Relaxed crystal structures

Nb5Be2Si (I4/mcm), relaxed in r2SCAN:
{"group": "I4/mcm", "cell": {"a": 6.464, "c": 11.542}, "sites": [["Nb", "4c", 0, 0, 0], ["Nb", "16l", 0.17, 0.67, 0.1451], ["Si", "4a", 0, 0, 0.25], ["Be", "8h", 0.3806, 0.8806, 0]]}

TiNb4Be2Si (I4/mcm), relaxed in r2SCAN:
{"group": "I4/mcm", "cell": {"a": 6.442, "c": 11.512}, "sites": [["Ti", "4c", 0, 0, 0], ["Nb", "16l", 0.1667, 0.6667, 0.1497], ["Si", "4a", 0, 0, 0.25], ["Be", "8h", 0.3772, 0.8772, 0]]}

ZrNb4Be2Si (I4/mcm), relaxed in r2SCAN:
{"group": "I4/mcm", "cell": {"a": 6.575, "c": 11.608}, "sites": [["Zr", "4c", 0, 0, 0], ["Nb", "16l", 0.1632, 0.6632, 0.1547], ["Si", "4a", 0, 0, 0.25], ["Be", "8h", 0.3832, 0.8832, 0]]}

ZrNb4Be2Si (Fmm2), no spin, relaxed in r2SCAN:
{"group": "Fmm2", "cell": {"a": 9.211, "b": 9.306, "c": 11.661}, "sites": [["Zr", "8d", 0.1709, 0, 0.147], ["Nb", "8d", 0.1683, 0, 0.8582], ["Nb", "8c", 0, 0.168, 0.6447], ["Nb", "8c", 0, 0.1714, 0.357], ["Nb", "8b", 0.25, 0.25, 0.0003], ["Si", "8b", 0.25, 0.25, 0.2549], ["Be", "8d", 0.3833, 0, 0.9974], ["Be", "8c", 0, 0.3769, 0.4942]]}

Zr4NbSiB2 (I4/mcm), relaxed in r2SCAN:
{"group": "I4/mcm", "cell": {"a": 6.535, "c": 12.39}, "sites": [["Nb", "4c", 0, 0, 0], ["Zr", "16l", 0.1769, 0.6769, 0.1318], ["Si", "4a", 0, 0, 0.25], ["B", "8h", 0.3952, 0.8952, 0]]}

Ti4MoSi3 (I4/mcm), relaxed in r2SCAN:
{"group": "I4/mcm", "cell": {"a": 6.419, "c": 11.763}, "sites": [["Mo", "4c", 0, 0, 0], ["Ti", "16l", 0.1667, 0.6667, 0.1487], ["Si", "4a", 0, 0, 0.25], ["Si", "8h", 0.3692, 0.8692, 0]]}

Ti4TaSi3 (I4/mcm), relaxed in r2SCAN:
{"group": "I4/mcm", "cell": {"a": 6.563, "c": 11.505}, "sites": [["Ta", "4c", 0, 0, 0], ["Ti", "16l", 0.1666, 0.6666, 0.1493], ["Si", "4a", 0, 0, 0.25], ["Si", "8h", 0.3718, 0.8718, 0]]}
